Relaxed surfaces of NiCuTe2 (P-3m1)

Miller indices refer to the conventional cell with roughly a = 4.0 Å, c = 5.4 Å. A slab's termination, or an adsorbate's site, needn't be the most stable one. Unless it was free, the lattice is the bulk crystal's, which may come from another functional.

A (0001) slab (3 Cu, 3 Ni and 6 Te atoms), relaxed in r2SCAN with the first 4 atoms held:
12
Lattice="4.0952 0 0 -2.0476 3.5466 0 0 0 28.8714" pbc="T T F"
Te 2.048 1.182 12.469
Ni 0 0 13.733
Te 0 2.364 14.998
Cu 0 0 16.403
Te 2.048 1.182 7.206
Ni 0 0 8.434
Te 0 2.364 9.665
Cu 0 0 11.095
Te 2.048 1.182 17.92
Ni 0 0 18.93
Cu 2.048 1.182 20.46
Te 0 0 21.421
